Relaxed structures: Pt2AgAuGa4

Biaxial strain was applied to Pt2AgAuGa4 in the (010) plane. Positive strain is tensile. Indices refer to the conventional cell of the ordered crystal (Pm). The atoms and the rest of the lattice relaxed, so that the only stress is the imposed one.

Pt2AgAuGa4 (Pm), relaxed in r2SCAN+SOC:
{"group": "Pm", "cell": {"a": 5.845, "b": 3.524, "c": 6.479, "beta": 90.22}, "sites": [["Ag", "1b", 0.9888, 0.5, 0.559], ["Au", "1b", 0.4897, 0.5, 0.4465], ["Ga", "1a", 0.1701, 0, 0.302], ["Ga", "1a", 0.6615, 0, 0.6951], ["Ga", "1b", 0.3091, 0.5, 0.8416], ["Ga", "1b", 0.8094, 0.5, 0.1598], ["Pt", "1a", 0.5021, 0, 0.064], ["Pt", "1a", 0.9997, 0, 0.9322]]}

Pt2AgAuGa4 (Pm), -1% biaxial strain in the (010) plane, relaxed in r2SCAN:
{"group": "Pm", "cell": {"a": 5.801, "b": 3.567, "c": 6.437, "beta": 90.15}, "sites": [["Ag", "1b", 0.988, 0.5, 0.5598], ["Au", "1b", 0.4887, 0.5, 0.4459], ["Ga", "1a", 0.1685, 0, 0.3043], ["Ga", "1a", 0.661, 0, 0.6929], ["Ga", "1b", 0.3103, 0.5, 0.8441], ["Ga", "1b", 0.8104, 0.5, 0.1571], ["Pt", "1a", 0.0009, 0, 0.9317], ["Pt", "1a", 0.5027, 0, 0.0642]]}

Pt2AgAuGa4 (Pm), -1% biaxial strain in the (010) plane, relaxed in PBEsol:
{"group": "Pm", "cell": {"a": 5.782, "b": 3.547, "c": 6.385, "beta": 90.11}, "sites": [["Ag", "1b", 0.9859, 0.5, 0.5621], ["Au", "1b", 0.487, 0.5, 0.4426], ["Ga", "1a", 0.1663, 0, 0.307], ["Ga", "1a", 0.6607, 0, 0.6914], ["Ga", "1b", 0.3122, 0.5, 0.8427], ["Ga", "1b", 0.8122, 0.5, 0.1575], ["Pt", "1a", 0.0027, 0, 0.9304], ["Pt", "1a", 0.5036, 0, 0.0663]]}

Pt2AgAuGa4 (Pm), -1% biaxial strain in the (010) plane, relaxed in HSE06:
{"group": "Pm", "cell": {"a": 5.891, "b": 3.518, "c": 6.471, "beta": 90.28}, "sites": [["Ag", "1b", 0.9877, 0.5, 0.5599], ["Au", "1b", 0.4896, 0.5, 0.4452], ["Ga", "1a", 0.1676, 0, 0.2994], ["Ga", "1a", 0.66, 0, 0.6985], ["Ga", "1b", 0.3101, 0.5, 0.8455], ["Ga", "1b", 0.8103, 0.5, 0.1544], ["Pt", "1a", 0.0019, 0, 0.9276], ["Pt", "1a", 0.5034, 0, 0.0695]]}

Pt2AgAuGa4 (Pm), +1% biaxial strain in the (010) plane, relaxed in r2SCAN:
{"group": "Pm", "cell": {"a": 5.918, "b": 3.461, "c": 6.567, "beta": 90.15}, "sites": [["Ag", "1b", 0.9904, 0.5, 0.5568], ["Au", "1b", 0.4907, 0.5, 0.4493], ["Ga", "1a", 0.1701, 0, 0.2964], ["Ga", "1a", 0.6626, 0, 0.7003], ["Ga", "1b", 0.3079, 0.5, 0.8392], ["Ga", "1b", 0.8087, 0.5, 0.1628], ["Pt", "1a", 0.5015, 0, 0.0648], ["Pt", "1a", 0.9987, 0, 0.9304]]}

Pt2AgAuGa4 (Pm), +1% biaxial strain in the (010) plane, relaxed in PBEsol:
{"group": "Pm", "cell": {"a": 5.899, "b": 3.432, "c": 6.514, "beta": 90.11}, "sites": [["Ag", "1b", 0.9881, 0.5, 0.559], ["Au", "1b", 0.4887, 0.5, 0.446], ["Ga", "1a", 0.1684, 0, 0.2988], ["Ga", "1a", 0.6628, 0, 0.6991], ["Ga", "1b", 0.3098, 0.5, 0.8369], ["Ga", "1b", 0.8102, 0.5, 0.164], ["Pt", "1a", 0.0004, 0, 0.9296], ["Pt", "1a", 0.5022, 0, 0.0666]]}

Pt2AgAuGa4 (Pm), +1% biaxial strain in the (010) plane, relaxed in HSE06:
{"group": "Pm", "cell": {"a": 6.01, "b": 3.404, "c": 6.601, "beta": 90.28}, "sites": [["Ag", "1b", 0.9894, 0.5, 0.5572], ["Au", "1b", 0.4908, 0.5, 0.4482], ["Ga", "1a", 0.1716, 0, 0.2923], ["Ga", "1a", 0.6627, 0, 0.705], ["Ga", "1b", 0.3077, 0.5, 0.8386], ["Ga", "1b", 0.8075, 0.5, 0.1624], ["Pt", "1a", 0.5019, 0, 0.068], ["Pt", "1a", 0.9991, 0, 0.9283]]}

Pt2AgAuGa4 (Pm), +2% biaxial strain in the (010) plane, relaxed in r2SCAN:
{"group": "Pm", "cell": {"a": 5.977, "b": 3.406, "c": 6.632, "beta": 90.15}, "sites": [["Ag", "1b", 0.9914, 0.5, 0.5555], ["Au", "1b", 0.4916, 0.5, 0.4508], ["Ga", "1a", 0.1713, 0, 0.2929], ["Ga", "1a", 0.6636, 0, 0.7035], ["Ga", "1b", 0.3064, 0.5, 0.8374], ["Ga", "1b", 0.8077, 0.5, 0.1651], ["Pt", "1a", 0.5009, 0, 0.0649], ["Pt", "1a", 0.9976, 0, 0.93]]}

Pt2AgAuGa4 (Pm), +2% biaxial strain in the (010) plane, relaxed in PBEsol:
{"group": "Pm", "cell": {"a": 5.957, "b": 3.373, "c": 6.578, "beta": 90.11}, "sites": [["Ag", "1b", 0.989, 0.5, 0.5575], ["Au", "1b", 0.4895, 0.5, 0.4475], ["Ga", "1a", 0.1697, 0, 0.2951], ["Ga", "1a", 0.6641, 0, 0.7025], ["Ga", "1b", 0.3083, 0.5, 0.8345], ["Ga", "1b", 0.8089, 0.5, 0.1668], ["Pt", "1a", 0.5016, 0, 0.0665], ["Pt", "1a", 0.9995, 0, 0.9295]]}

Pt2AgAuGa4 (Pm), +2% biaxial strain in the (010) plane, relaxed in r2SCAN+SOC:
{"group": "Pm", "cell": {"a": 5.961, "b": 3.417, "c": 6.609, "beta": 90.22}, "sites": [["Ag", "1b", 0.9912, 0.5, 0.5561], ["Au", "1b", 0.4916, 0.5, 0.4496], ["Ga", "1a", 0.1719, 0, 0.2944], ["Ga", "1a", 0.6631, 0, 0.702], ["Ga", "1b", 0.3066, 0.5, 0.8373], ["Ga", "1b", 0.8079, 0.5, 0.1651], ["Pt", "1a", 0.5009, 0, 0.0646], ["Pt", "1a", 0.9975, 0, 0.9308]]}

Pt2AgAuGa4 (Pm), +2% biaxial strain in the (010) plane, relaxed in HSE06:
{"group": "Pm", "cell": {"a": 6.069, "b": 3.346, "c": 6.667, "beta": 90.28}, "sites": [["Ag", "1b", 0.9905, 0.5, 0.5558], ["Au", "1b", 0.4912, 0.5, 0.4496], ["Ga", "1a", 0.1728, 0, 0.2884], ["Ga", "1a", 0.6637, 0, 0.7081], ["Ga", "1b", 0.3066, 0.5, 0.8354], ["Ga", "1b", 0.8069, 0.5, 0.1671], ["Pt", "1a", 0.5013, 0, 0.0672], ["Pt", "1a", 0.9976, 0, 0.9285]]}

Pt2AgAuGa4 (Pm), +2% biaxial strain in the (010) plane, other dimensions held, relaxed in r2SCAN:
{"group": "Pm", "cell": {"a": 5.977, "b": 3.515, "c": 6.632, "beta": 90.15}, "sites": [["Ag", "1b", 0.9932, 0.5, 0.5562], ["Au", "1b", 0.4936, 0.5, 0.4508], ["Ga", "1a", 0.1733, 0, 0.296], ["Ga", "1a", 0.6637, 0, 0.6999], ["Ga", "1b", 0.3042, 0.5, 0.8435], ["Ga", "1b", 0.8052, 0.5, 0.1591], ["Pt", "1a", 0.5005, 0, 0.0624], ["Pt", "1a", 0.9969, 0, 0.9321]]}

Pt2AgAuGa4 (Pm), +2% biaxial strain in the (010) plane, other dimensions held, relaxed in PBEsol:
{"group": "Pm", "cell": {"a": 5.957, "b": 3.49, "c": 6.578, "beta": 90.11}, "sites": [["Ag", "1b", 0.9905, 0.5, 0.5588], ["Au", "1b", 0.4913, 0.5, 0.447], ["Ga", "1a", 0.1714, 0, 0.2988], ["Ga", "1a", 0.6638, 0, 0.6985], ["Ga", "1b", 0.3064, 0.5, 0.8412], ["Ga", "1b", 0.8069, 0.5, 0.1601], ["Pt", "1a", 0.5013, 0, 0.0645], ["Pt", "1a", 0.9988, 0, 0.9311]]}

Pt2AgAuGa4 (Pm), +2% biaxial strain in the (010) plane, other dimensions held, relaxed in HSE06:
{"group": "Pm", "cell": {"a": 6.069, "b": 3.46, "c": 6.667, "beta": 90.28}, "sites": [["Ag", "1b", 0.9923, 0.5, 0.5575], ["Au", "1b", 0.4944, 0.5, 0.4486], ["Ga", "1a", 0.1739, 0, 0.2921], ["Ga", "1a", 0.6628, 0, 0.7048], ["Ga", "1b", 0.3044, 0.5, 0.8443], ["Ga", "1b", 0.8044, 0.5, 0.1569], ["Pt", "1a", 0.501, 0, 0.0667], ["Pt", "1a", 0.9974, 0, 0.9291]]}
